Relaxed structures from a DFT study of interstitial H at the Si core of the basal 30° Shockley partial in SiC (P63mc)

They can include metastable forms and reference structures, such as a clean host or a free molecule. Learned potentials proposed many of the starting structures, and made any amorphous part.

The defect in the dipole's cell (C448HSi448, charge -3), relaxed in r2SCAN:
897
Lattice="19.1785 -20.1684 -0.681 18.2296 20.1684 0.7312 0 0 12.3107" pbc="T T T"
Si 11.866 0.266 0.044
Si 20.824 -2.199 0.139
C 15.395 -0.33 0.087
C 17.27 -17.957 0.188
Si 20.834 -17.333 0.192
C 20.899 -5.352 0.249
Si 19.109 -4.728 0.234
C 19.054 -2.833 0.163
C 24.468 -2.782 0.2
Si 15.492 -2.219 0.196
C 15.554 -15.433 0.286
C 20.89 -15.441 0.251
Si 19.116 -14.813 0.263
C 19.147 -12.913 0.3
C 24.506 -12.927 0.325
Si 15.59 -12.291 0.33
Si 20.93 -12.292 0.301
C 15.594 -10.403 0.329
C 20.934 -10.397 0.31
Si 17.372 -9.773 0.307
Si 22.716 -9.762 0.331
C 17.362 -7.879 0.289
C 22.707 -7.861 0.325
Si 15.583 -7.262 0.301
Si 20.921 -7.242 0.29
C 15.563 -5.376 0.274
Si 13.783 -4.756 0.313
Si 24.488 -4.673 0.292
C 13.742 -2.864 0.277
Si 10.248 -2.316 0.335
Si 26.334 -2.064 0.257
C 13.81 -12.902 0.368
C 10.258 -10.392 0.427
C 26.289 -10.405 0.391
Si 12.038 -9.776 0.377
C 12.033 -7.893 0.357
Si 10.253 -7.286 0.416
Si 26.284 -7.212 0.4
C 10.249 -5.414 0.421
C 26.282 -5.311 0.374
Si 28.071 -9.768 0.456
C 28.067 -7.86 0.482
Si 8.478 -4.785 0.493
Si 29.883 -4.692 0.549
C 8.486 -2.907 0.531
C 31.667 -5.35 0.599
C 29.927 -2.8 0.607
Si 4.995 -2.219 0.645
H 27.799 -1.197 0.637
Si 8.662 0.251 0.587
C 3.218 -2.847 0.66
Si 31.739 -2.187 0.692
C 5.073 -0.329 0.742
C 31.879 -0.296 0.832
Si 3.323 0.316 0.77
Si 35.419 0.324 0.833
Si 30.136 0.353 0.891
C 3.425 2.202 0.869
Si 7.048 2.786 0.932
C 8.847 2.115 0.984
C 30.205 2.249 1.018
Si 33.74 2.844 0.958
C 7.092 4.685 0.999
Si 5.303 5.335 0.968
Si 7.114 7.859 1.05
Si 28.473 2.952 1.125
Si 10.695 5.295 1.124
Si 32.021 5.372 1.069
C 10.692 7.211 1.131
C 28.489 4.82 1.159
Si 26.713 5.413 1.236
C 26.71 7.295 1.231
Si 12.472 7.853 1.21
Si 28.491 7.9 1.173
C 12.465 9.752 1.218
Si 24.927 10.397 1.226
C 24.928 12.279 1.221
C 24.995 2.261 1.312
Si 12.52 2.786 1.349
C 12.498 4.684 1.258
C 23.181 4.755 1.32
Si 16.076 5.349 1.327
Si 21.405 5.371 1.341
C 16.053 7.245 1.285
C 21.384 7.265 1.309
Si 17.828 7.876 1.305
Si 23.156 7.894 1.283
C 17.818 9.765 1.292
C 23.15 9.775 1.264
Si 14.247 10.391 1.262
Si 19.596 10.399 1.291
C 14.251 12.291 1.281
C 19.601 12.291 1.297
Si 12.468 12.927 1.25
Si 17.825 12.917 1.306
Si 23.157 12.908 1.267
C 17.85 14.804 1.337
C 23.172 14.79 1.297
Si 16.077 15.44 1.337
Si 21.407 15.431 1.333
Si 25.074 0.36 1.416
C 14.339 2.19 1.418
C 19.704 2.216 1.426
Si 17.917 2.836 1.424
Si 23.226 2.865 1.368
C 17.865 4.726 1.357
C 16.129 17.333 1.397
Si 17.919 17.966 1.413
C 23.339 -0.294 1.528
Si 19.807 0.32 1.535
C 18.002 19.858 1.49
C 18.058 -0.322 1.576
Si 14.451 0.298 1.599
C 19.931 -17.959 1.716
Si 18.167 -17.329 1.736
C 16.395 -2.847 1.735
C 21.734 -2.821 1.701
Si 18.152 -2.21 1.69
Si 23.519 -2.182 1.687
C 12.663 -0.352 1.692
C 18.218 -15.438 1.795
Si 16.45 -14.809 1.825
Si 21.794 -14.819 1.801
C 21.824 -12.916 1.839
Si 18.257 -12.292 1.842
C 18.262 -10.401 1.845
Si 20.041 -9.768 1.845
C 14.695 -7.881 1.849
C 20.031 -7.871 1.83
Si 18.25 -7.253 1.821
C 18.226 -5.364 1.785
C 23.584 -5.335 1.828
Si 16.443 -4.739 1.795
Si 21.789 -4.715 1.782
Si 12.829 -2.234 1.808
C 16.476 -12.912 1.861
Si 12.928 -12.279 1.916
Si 23.61 -12.296 1.861
C 12.929 -10.398 1.908
C 23.611 -10.398 1.876
Si 14.704 -9.773 1.87
Si 25.394 -9.763 1.921
C 25.387 -7.855 1.929
Si 12.914 -7.267 1.884
Si 23.6 -7.228 1.868
C 12.894 -5.38 1.868
Si 11.113 -4.758 1.943
Si 27.178 -4.699 1.945
C 11.067 -2.833 1.949
C 27.182 -2.837 1.903
Si 9.366 -9.777 1.974
C 9.361 -7.9 1.961
Si 7.588 -7.277 2.02
Si 28.966 -7.229 2.04
C 7.597 -5.402 2.042
C 28.976 -5.335 2.061
Si 5.836 -4.75 2.102
Si 7.663 -2.257 2.113
Si 29.006 -2.158 2.132
Si 32.575 -4.72 2.16
C 5.875 -2.858 2.158
C 32.628 -2.825 2.226
Si 2.345 -2.206 2.211
C 7.824 -0.368 2.19
Si 34.426 -2.198 2.263
C 2.419 -0.315 2.287
Si 0.665 0.322 2.31
Si 6.022 0.291 2.27
Si 27.631 0.545 2.329
C 29.271 -0.293 2.45
C 34.519 -0.306 2.361
Si 32.758 0.331 2.395
C 6.125 2.175 2.439
Si 4.342 2.82 2.426
C 32.845 2.22 2.492
C 4.396 4.713 2.49
Si 9.779 2.728 2.613
Si 31.092 2.861 2.559
C 9.792 4.646 2.628
C 31.127 4.753 2.613
Si 7.999 5.309 2.563
C 8.011 7.221 2.594
C 27.617 2.366 2.704
Si 29.371 5.41 2.69
C 29.379 7.293 2.703
Si 9.793 7.848 2.66
C 9.788 9.753 2.684
Si 11.57 10.391 2.748
Si 25.854 2.915 2.819
C 25.828 4.792 2.796
Si 13.394 5.328 2.8
Si 24.057 5.394 2.842
C 13.376 7.23 2.764
C 24.044 7.281 2.82
Si 15.154 7.866 2.812
Si 20.494 7.883 2.846
Si 25.821 7.9 2.776
C 15.144 9.758 2.807
C 20.486 9.77 2.828
C 25.816 9.776 2.757
Si 16.924 10.395 2.828
Si 22.262 10.402 2.808
C 11.571 12.294 2.774
C 16.93 12.29 2.84
C 22.266 12.289 2.808
Si 15.149 12.917 2.83
Si 20.493 12.915 2.836
C 11.606 2.135 2.89
C 22.353 2.23 2.927
Si 15.237 2.823 2.947
Si 20.577 2.846 2.95
C 15.191 4.713 2.866
C 20.526 4.736 2.892
Si 18.746 5.36 2.889
C 18.721 7.255 2.85
C 15.175 14.807 2.861
C 20.515 14.8 2.867
Si 18.746 15.437 2.885
C 18.793 17.328 2.941
C 26.054 -0.269 2.974
Si 22.447 0.333 3.043
C 17.036 2.206 2.972
C 15.403 -0.335 3.131
C 20.697 -0.311 3.094
Si 17.149 0.31 3.089
C 19.051 -2.834 3.244
Si 20.819 -2.199 3.217
C 17.27 -17.956 3.265
Si 20.836 -17.334 3.267
C 20.891 -15.442 3.329
Si 19.117 -14.813 3.34
C 15.563 -5.376 3.349
C 20.897 -5.353 3.328
Si 19.107 -4.728 3.313
C 13.743 -2.868 3.334
C 24.439 -2.797 3.279
Si 15.492 -2.222 3.26
Si 26.232 -2.148 3.301
Si 11.79 0.256 3.293
C 15.555 -15.432 3.362
C 13.811 -12.902 3.445
C 19.147 -12.913 3.377
C 24.504 -12.925 3.403
Si 15.591 -12.29 3.406
Si 20.93 -12.292 3.378
C 15.595 -10.403 3.403
C 20.934 -10.398 3.387
Si 17.372 -9.773 3.384
Si 22.716 -9.765 3.409
C 12.033 -7.893 3.434
C 17.363 -7.879 3.365
C 22.706 -7.863 3.403
Si 15.584 -7.262 3.378
Si 20.92 -7.244 3.368
Si 13.784 -4.758 3.385
Si 24.478 -4.698 3.369
C 10.258 -10.39 3.505
C 26.288 -10.406 3.47
Si 12.038 -9.776 3.453
Si 28.071 -9.772 3.535
Si 10.252 -7.288 3.485
Si 26.279 -7.229 3.487
C 10.247 -5.417 3.491
C 26.27 -5.339 3.467
C 28.066 -7.864 3.561
Si 8.475 -4.791 3.582
Si 29.888 -4.697 3.629
C 8.474 -2.918 3.642
Si 10.228 -2.315 3.596
C 31.67 -5.353 3.677
C 3.219 -2.846 3.732
C 29.931 -2.804 3.691
Si 4.997 -2.219 3.714
Si 31.737 -2.187 3.772
C 5.081 -0.328 3.785
Si 3.327 0.315 3.828
Si 8.591 0.265 3.835
C 31.858 -0.293 3.928
Si 35.422 0.324 3.909
C 3.428 2.202 3.943
Si 30.098 0.353 3.993
Si 7.033 2.803 4.019
Si 33.74 2.846 4.034
Si 5.3 5.339 4.046
C 8.812 2.139 4.08
C 30.205 2.243 4.104
C 7.084 4.696 4.078
Si 32.022 5.372 4.145
Si 7.113 7.858 4.128
C 10.217 -0.506 4.156
Si 28.474 2.924 4.223
C 28.487 4.803 4.243
Si 10.697 5.296 4.199
C 10.693 7.211 4.207
C 12.503 4.688 4.33
Si 26.715 5.411 4.316
C 26.711 7.294 4.309
Si 12.473 7.852 4.288
Si 28.491 7.903 4.25
C 12.466 9.751 4.297
C 23.15 9.775 4.342
Si 14.247 10.39 4.34
Si 24.927 10.399 4.303
C 24.928 12.281 4.297
Si 12.47 12.924 4.327
Si 23.157 12.909 4.342
C 24.997 2.256 4.383
Si 12.534 2.795 4.42
Si 23.226 2.861 4.442
C 17.863 4.725 4.435
C 23.182 4.752 4.397
Si 16.075 5.347 4.405
Si 21.406 5.371 4.418
C 16.052 7.244 4.363
C 21.385 7.264 4.386
Si 17.827 7.875 4.382
Si 23.156 7.895 4.361
C 17.817 9.764 4.369
Si 19.596 10.399 4.369
C 14.252 12.289 4.359
C 19.602 12.291 4.374
Si 17.825 12.916 4.384
C 17.851 14.803 4.415
C 23.173 14.791 4.37
Si 16.078 15.439 4.414
Si 21.408 15.432 4.408
Si 25.117 0.358 4.485
C 14.355 2.191 4.49
C 19.701 2.215 4.504
Si 17.914 2.834 4.503
C 16.131 17.332 4.473
Si 17.919 17.966 4.49
C 23.361 -0.291 4.586
Si 19.797 0.319 4.614
C 18.002 19.858 4.569
C 12.847 -0.369 4.749
C 18.04 -0.32 4.656
Si 14.535 0.297 4.662
C 19.934 -17.96 4.793
Si 18.168 -17.33 4.813
C 16.383 -2.843 4.814
C 21.73 -2.821 4.779
Si 18.145 -2.209 4.768
Si 23.504 -2.177 4.77
C 18.219 -15.438 4.872
Si 16.45 -14.808 4.902
Si 21.791 -14.815 4.88
C 16.476 -12.911 4.938
C 21.822 -12.914 4.917
Si 18.257 -12.292 4.92
Si 23.609 -12.297 4.939
C 18.261 -10.401 4.923
Si 14.71 -9.778 4.948
Si 20.041 -9.769 4.923
C 14.706 -7.893 4.926
C 20.03 -7.871 4.909
Si 18.248 -7.253 4.899
Si 23.597 -7.233 4.948
C 12.928 -5.419 4.945
C 18.223 -5.363 4.863
C 23.579 -5.339 4.908
Si 16.438 -4.738 4.874
Si 21.784 -4.717 4.861
C 27.194 -2.742 4.921
Si 12.874 -2.261 4.882
Si 12.929 -12.276 4.992
C 12.93 -10.395 4.985
C 23.61 -10.399 4.955
Si 25.393 -9.766 5.002
C 9.364 -7.892 5.039
C 25.384 -7.861 5.014
Si 12.93 -7.287 4.961
Si 11.153 -4.838 5.017
Si 27.184 -4.667 4.997
C 11.167 -3.009 5.019
Si 9.367 -9.773 5.053
Si 7.587 -7.278 5.099
Si 28.963 -7.226 5.116
C 7.589 -5.407 5.123
C 28.972 -5.326 5.137
Si 5.827 -4.756 5.18
Si 32.579 -4.721 5.236
C 5.842 -2.871 5.238
Si 7.6 -2.249 5.195
Si 29.021 -2.151 5.221
C 32.635 -2.828 5.301
Si 2.352 -2.206 5.288
Si 34.43 -2.199 5.339
C 7.613 -0.359 5.29
C 2.437 -0.315 5.363
C 34.528 -0.306 5.435
Si 0.674 0.321 5.387
Si 5.926 0.306 5.362
C 29.16 -0.262 5.508
Si 32.773 0.333 5.463
C 6.102 2.188 5.52
Si 4.332 2.831 5.505
C 32.849 2.222 5.568
Si 31.098 2.864 5.633
C 4.39 4.721 5.568
Si 8.002 5.308 5.639
Si 9.797 2.742 5.682
C 9.798 4.654 5.705
C 31.13 4.755 5.689
C 8.012 7.221 5.673
Si 9.794 7.847 5.738
C 27.59 2.372 5.775
Si 29.375 5.417 5.761
C 13.375 7.228 5.843
C 29.381 7.297 5.778
C 9.789 9.753 5.763
C 25.817 9.779 5.835
Si 11.569 10.392 5.826
C 10.242 -0.515 5.895
C 11.637 2.154 5.949
Si 25.838 2.923 5.894
C 15.189 4.712 5.947
C 25.822 4.796 5.874
Si 13.391 5.325 5.881
Si 24.053 5.397 5.92
C 18.722 7.254 5.928
C 24.043 7.284 5.898
Si 15.153 7.865 5.89
Si 20.495 7.883 5.923
Si 25.821 7.902 5.853
C 15.144 9.758 5.885
C 20.486 9.77 5.906
Si 16.924 10.394 5.906
Si 22.262 10.402 5.885
C 11.569 12.298 5.852
C 16.93 12.289 5.918
C 22.267 12.291 5.886
Si 15.15 12.917 5.907
Si 20.494 12.916 5.914
C 15.177 14.806 5.939
C 20.517 14.801 5.944
C 25.945 -0.288 6.042
C 22.357 2.23 6.003
Si 15.233 2.822 6.027
Si 20.578 2.845 6.027
C 20.527 4.735 5.969
Si 18.746 5.359 5.966
Si 18.747 15.437 5.962
C 18.797 17.329 6.018
Si 22.459 0.334 6.112
Si 27.589 0.551 6.139
C 17.032 2.206 6.054
C 15.394 -0.33 6.242
C 20.705 -0.311 6.166
Si 11.866 0.266 6.199
Si 17.143 0.311 6.186
C 17.271 -17.956 6.342
Si 20.834 -17.333 6.347
C 19.051 -2.834 6.319
Si 20.818 -2.199 6.295
C 15.556 -15.431 6.44
C 20.89 -15.442 6.407
Si 19.116 -14.812 6.418
C 17.363 -7.878 6.444
Si 20.919 -7.244 6.447
C 15.563 -5.376 6.43
C 20.896 -5.353 6.406
Si 19.106 -4.728 6.39
Si 24.473 -4.696 6.446
C 13.742 -2.864 6.432
C 24.43 -2.801 6.352
Si 15.492 -2.219 6.351
Si 26.211 -2.139 6.369
C 13.811 -12.899 6.521
C 19.146 -12.913 6.455
C 24.506 -12.927 6.481
Si 15.591 -12.289 6.485
Si 20.93 -12.292 6.457
C 15.595 -10.402 6.484
C 20.934 -10.398 6.465
C 26.29 -10.406 6.549
Si 12.039 -9.776 6.532
Si 17.372 -9.773 6.463
Si 22.715 -9.764 6.488
C 12.033 -7.892 6.512
C 22.705 -7.862 6.483
Si 15.584 -7.261 6.457
C 26.278 -5.303 6.531
Si 13.783 -4.756 6.468
Si 10.248 -2.316 6.49
C 10.258 -10.391 6.582
Si 28.071 -9.768 6.612
C 28.066 -7.857 6.639
Si 10.253 -7.286 6.572
Si 26.283 -7.213 6.559
C 10.249 -5.414 6.576
Si 8.478 -4.785 6.649
Si 29.892 -4.696 6.704
C 8.486 -2.907 6.687
Si 8.662 0.251 6.743
C 31.671 -5.351 6.754
C 3.218 -2.846 6.816
C 29.938 -2.8 6.762
Si 4.995 -2.219 6.801
Si 31.751 -2.189 6.843
C 5.073 -0.329 6.897
Si 3.323 0.316 6.925
C 31.882 -0.296 6.985
Si 35.423 0.325 6.985
C 3.425 2.202 7.024
Si 30.144 0.348 7.054
C 8.847 2.115 7.139
Si 7.048 2.786 7.088
Si 33.742 2.847 7.111
Si 5.303 5.335 7.124
C 30.204 2.247 7.172
C 7.092 4.685 7.154
Si 32.023 5.376 7.222
Si 7.114 7.858 7.206
Si 28.482 2.97 7.294
C 28.492 4.829 7.315
Si 10.696 5.295 7.28
C 10.692 7.211 7.287
Si 28.492 7.902 7.328
C 12.498 4.684 7.414
Si 26.713 5.418 7.393
C 16.053 7.245 7.44
C 26.711 7.298 7.386
Si 12.472 7.853 7.366
Si 23.155 7.895 7.439
C 12.465 9.753 7.374
C 17.818 9.764 7.447
C 23.149 9.776 7.42
Si 14.247 10.391 7.418
Si 19.596 10.399 7.446
Si 24.927 10.398 7.382
C 14.252 12.29 7.437
C 24.928 12.279 7.376
Si 12.47 12.926 7.405
Si 23.157 12.909 7.422
C 24.995 2.254 7.464
Si 12.52 2.786 7.505
Si 23.223 2.863 7.524
C 17.864 4.726 7.512
C 23.181 4.753 7.475
Si 16.076 5.349 7.482
Si 21.405 5.371 7.497
C 21.384 7.264 7.464
Si 17.828 7.876 7.46
C 19.602 12.291 7.452
Si 17.825 12.916 7.461
C 17.851 14.803 7.492
C 23.172 14.79 7.453
Si 16.078 15.44 7.492
Si 21.407 15.431 7.488
Si 25.075 0.351 7.589
C 14.339 2.19 7.573
C 19.702 2.216 7.58
Si 17.916 2.836 7.579
C 16.131 17.333 7.551
Si 17.92 17.966 7.568
C 18.004 19.858 7.644
C 18.056 -0.322 7.73
C 23.339 -0.295 7.68
Si 19.804 0.32 7.689
Si 18.151 -2.21 7.846
C 12.663 -0.352 7.848
Si 14.451 0.298 7.755
C 19.931 -17.959 7.872
Si 18.167 -17.329 7.891
C 18.226 -5.364 7.941
Si 21.784 -4.716 7.939
C 16.394 -2.847 7.891
C 21.729 -2.821 7.858
Si 23.504 -2.18 7.857
C 18.218 -15.438 7.95
Si 16.45 -14.808 7.98
Si 21.794 -14.818 7.956
C 16.476 -12.912 8.016
C 21.824 -12.916 7.995
Si 18.257 -12.292 7.998
Si 23.61 -12.296 8.017
C 18.262 -10.401 8.001
C 23.611 -10.396 8.033
Si 14.705 -9.773 8.025
Si 20.041 -9.768 8.001
C 14.695 -7.88 8.004
C 20.031 -7.871 7.987
Si 12.914 -7.267 8.039
Si 18.249 -7.253 7.977
Si 23.598 -7.229 8.026
C 12.894 -5.38 8.023
C 23.581 -5.334 7.987
Si 16.442 -4.739 7.951
C 27.206 -2.717 7.988
Si 12.829 -2.234 7.963
Si 12.929 -12.277 8.071
C 12.929 -10.397 8.063
Si 9.366 -9.776 8.13
Si 25.395 -9.76 8.078
C 9.362 -7.899 8.116
C 25.387 -7.849 8.086
Si 11.113 -4.758 8.098
Si 27.19 -4.649 8.075
C 11.067 -2.833 8.104
Si 7.588 -7.277 8.175
Si 28.964 -7.219 8.195
C 7.597 -5.402 8.198
C 28.974 -5.316 8.214
Si 5.836 -4.75 8.257
Si 32.578 -4.719 8.317
C 5.874 -2.858 8.314
Si 7.663 -2.257 8.268
Si 29.056 -2.153 8.309
C 7.824 -0.368 8.346
C 32.632 -2.824 8.381
Si 2.345 -2.206 8.366
Si 34.429 -2.198 8.418
C 2.419 -0.315 8.442
Si 6.022 0.291 8.426
C 34.527 -0.305 8.512
Si 0.666 0.322 8.466
Si 32.771 0.334 8.547
Si 27.635 0.55 8.502
C 29.281 -0.284 8.598
C 6.125 2.175 8.595
C 32.849 2.224 8.643
Si 4.342 2.82 8.581
C 4.396 4.713 8.646
Si 31.098 2.873 8.71
Si 8 5.309 8.719
Si 9.779 2.728 8.769
C 9.792 4.646 8.783
C 31.131 4.761 8.763
Si 29.373 5.415 8.849
C 8.012 7.221 8.75
Si 9.793 7.849 8.816
C 9.788 9.755 8.84
C 27.618 2.371 8.854
C 25.828 4.795 8.948
C 13.376 7.23 8.919
C 29.38 7.296 8.859
Si 25.821 7.9 8.932
C 25.816 9.776 8.913
Si 11.568 10.394 8.904
C 11.568 12.301 8.929
C 11.606 2.135 9.045
Si 25.851 2.92 8.973
C 15.191 4.713 9.022
C 20.525 4.737 9.047
Si 13.394 5.328 8.955
Si 18.745 5.36 9.044
Si 24.056 5.396 8.998
C 18.721 7.255 9.006
C 24.044 7.282 8.975
Si 15.154 7.866 8.968
Si 20.494 7.884 9.001
C 15.144 9.758 8.963
C 20.485 9.77 8.983
Si 16.924 10.395 8.983
Si 22.262 10.402 8.963
C 16.93 12.29 8.995
C 22.266 12.289 8.963
Si 15.15 12.918 8.985
Si 20.493 12.916 8.991
C 15.176 14.807 9.016
C 20.515 14.8 9.022
Si 18.746 15.437 9.04
C 26.048 -0.241 9.142
C 17.035 2.206 9.128
C 22.35 2.232 9.08
Si 15.237 2.823 9.102
Si 20.575 2.847 9.105
C 18.793 17.328 9.097
C 20.692 -0.311 9.246
Si 17.149 0.31 9.244
Si 22.44 0.334 9.199
C 15.403 -0.335 9.287
C 17.27 -17.956 9.42
Si 20.836 -17.334 9.423
C 19.051 -2.834 9.4
C 24.449 -2.783 9.427
Si 15.492 -2.222 9.416
Si 20.82 -2.198 9.378
Si 11.79 0.256 9.448
C 15.555 -15.432 9.518
C 20.89 -15.442 9.484
Si 19.117 -14.813 9.496
C 19.147 -12.913 9.533
Si 20.93 -12.292 9.534
C 20.934 -10.397 9.543
Si 17.372 -9.773 9.54
C 17.362 -7.879 9.52
Si 15.584 -7.262 9.534
Si 20.92 -7.243 9.525
C 15.563 -5.376 9.504
C 20.897 -5.352 9.486
Si 13.783 -4.758 9.541
Si 19.107 -4.728 9.47
Si 24.482 -4.684 9.524
C 13.743 -2.868 9.489
Si 26.239 -2.112 9.46
C 13.811 -12.901 9.6
C 24.504 -12.924 9.558
Si 15.591 -12.29 9.562
C 15.595 -10.403 9.559
C 26.29 -10.404 9.625
Si 12.038 -9.776 9.608
Si 22.716 -9.762 9.565
C 12.033 -7.893 9.589
C 22.706 -7.861 9.56
Si 10.253 -7.288 9.64
Si 26.285 -7.206 9.634
C 10.247 -5.417 9.646
C 26.283 -5.298 9.605
C 10.257 -10.39 9.661
Si 28.071 -9.766 9.689
C 28.066 -7.855 9.715
Si 8.475 -4.791 9.737
C 31.67 -5.349 9.832
Si 29.89 -4.687 9.79
C 8.474 -2.918 9.797
Si 10.228 -2.315 9.751
C 3.218 -2.846 9.888
C 29.936 -2.796 9.857
Si 4.997 -2.219 9.87
Si 31.742 -2.181 9.928
C 5.081 -0.328 9.94
Si 3.326 0.316 9.983
Si 8.59 0.265 9.99
C 31.879 -0.288 10.073
Si 35.423 0.325 10.065
Si 30.133 0.382 10.132
C 3.428 2.202 10.099
C 8.812 2.139 10.236
C 30.216 2.265 10.244
Si 7.033 2.803 10.174
Si 33.741 2.846 10.189
C 7.084 4.696 10.233
Si 5.3 5.34 10.202
C 10.217 -0.506 10.312
Si 32.022 5.374 10.301
Si 7.114 7.859 10.283
Si 28.473 2.918 10.387
C 28.487 4.802 10.396
Si 10.697 5.297 10.354
C 10.693 7.212 10.363
Si 12.473 7.853 10.443
Si 28.49 7.903 10.406
C 24.987 2.279 10.528
C 12.503 4.689 10.485
Si 26.716 5.41 10.473
C 16.052 7.244 10.518
C 21.383 7.266 10.542
C 26.711 7.294 10.464
Si 17.827 7.876 10.538
Si 23.155 7.895 10.516
C 12.465 9.753 10.452
C 17.817 9.765 10.525
C 23.15 9.776 10.497
Si 14.247 10.392 10.495
Si 19.596 10.399 10.524
Si 24.927 10.398 10.459
C 14.251 12.291 10.514
C 19.601 12.291 10.53
C 24.928 12.281 10.453
Si 12.469 12.928 10.483
Si 17.825 12.917 10.539
Si 23.157 12.909 10.498
C 23.173 14.791 10.526
Si 25.091 0.39 10.64
C 14.355 2.191 10.646
Si 12.534 2.796 10.576
Si 23.222 2.871 10.596
C 17.863 4.725 10.591
C 23.178 4.759 10.551
Si 16.075 5.347 10.56
Si 21.404 5.374 10.574
C 17.85 14.804 10.57
Si 16.077 15.44 10.57
Si 21.407 15.432 10.564
C 16.13 17.333 10.63
Si 17.919 17.966 10.646
C 23.346 -0.284 10.732
C 19.701 2.216 10.66
Si 17.914 2.835 10.658
C 18.003 19.858 10.724
C 18.04 -0.32 10.811
Si 14.535 0.297 10.817
Si 19.797 0.319 10.77
C 19.934 -17.96 10.949
C 21.741 -2.816 10.934
Si 18.145 -2.209 10.924
Si 23.528 -2.169 10.941
C 12.847 -0.369 10.905
Si 18.167 -17.33 10.969
C 18.218 -15.439 11.028
Si 21.791 -14.814 11.035
C 18.223 -5.363 11.019
Si 16.438 -4.738 11.03
Si 21.791 -4.711 11.016
C 16.384 -2.843 10.969
Si 12.874 -2.261 11.037
Si 16.449 -14.809 11.059
C 16.476 -12.911 11.094
C 21.823 -12.913 11.072
Si 12.928 -12.278 11.149
Si 18.257 -12.292 11.076
Si 23.61 -12.295 11.095
C 12.93 -10.396 11.141
C 18.261 -10.401 11.078
C 23.612 -10.396 11.11
Si 14.709 -9.779 11.103
Si 20.041 -9.768 11.078
C 14.705 -7.894 11.082
C 20.03 -7.871 11.064
Si 12.93 -7.287 11.117
Si 18.248 -7.253 11.054
Si 23.601 -7.224 11.102
C 12.927 -5.419 11.101
C 23.587 -5.329 11.062
C 27.203 -2.725 11.053
Si 9.367 -9.773 11.208
Si 25.395 -9.759 11.154
C 9.364 -7.892 11.195
C 25.388 -7.85 11.16
Si 11.153 -4.838 11.172
Si 27.187 -4.641 11.157
C 11.167 -3.009 11.174
Si 7.587 -7.278 11.254
Si 28.962 -7.22 11.273
C 7.589 -5.407 11.278
C 28.97 -5.32 11.291
Si 5.827 -4.756 11.335
Si 32.576 -4.719 11.394
C 5.842 -2.871 11.393
Si 2.352 -2.206 11.444
Si 7.6 -2.249 11.35
Si 29.008 -2.098 11.398
C 7.613 -0.359 11.445
C 32.631 -2.825 11.459
Si 34.427 -2.198 11.496
C 2.437 -0.315 11.519
Si 0.673 0.321 11.543
Si 5.926 0.306 11.517
C 34.528 -0.306 11.591
C 29.217 -0.216 11.61
Si 32.774 0.333 11.621
C 6.101 2.188 11.675
C 32.85 2.222 11.723
Si 4.332 2.831 11.66
C 4.39 4.721 11.724
Si 9.797 2.742 11.837
Si 31.098 2.866 11.787
C 31.129 4.756 11.844
Si 8.002 5.309 11.795
C 8.012 7.222 11.828
C 27.592 2.342 11.923
C 9.798 4.654 11.86
Si 29.373 5.414 11.917
C 29.38 7.295 11.934
Si 9.794 7.848 11.893
C 9.788 9.754 11.917
Si 25.85 2.913 12.045
C 25.822 4.793 12.029
Si 13.392 5.325 12.036
C 13.375 7.228 11.998
Si 15.153 7.865 12.046
Si 25.821 7.9 12.009
C 15.143 9.758 12.04
C 25.817 9.778 11.99
Si 11.568 10.394 11.981
Si 22.262 10.402 12.041
C 11.568 12.3 12.007
C 22.267 12.291 12.041
C 10.242 -0.515 12.051
C 11.637 2.154 12.104
C 15.189 4.712 12.102
C 20.527 4.737 12.124
Si 18.746 5.36 12.122
Si 24.055 5.396 12.075
C 18.721 7.255 12.083
C 24.043 7.283 12.053
Si 20.494 7.884 12.079
C 20.486 9.77 12.062
Si 16.924 10.395 12.061
C 16.93 12.29 12.073
Si 15.149 12.918 12.063
Si 20.494 12.916 12.069
C 15.176 14.807 12.095
C 20.516 14.801 12.1
Si 18.747 15.437 12.118
C 25.885 -0.239 12.165
C 17.033 2.206 12.21
C 22.357 2.233 12.159
Si 15.233 2.822 12.183
Si 20.579 2.846 12.182
C 18.796 17.33 12.174
C 20.705 -0.31 12.322
Si 17.145 0.311 12.342
Si 22.459 0.335 12.267
Si 27.594 0.467 12.312
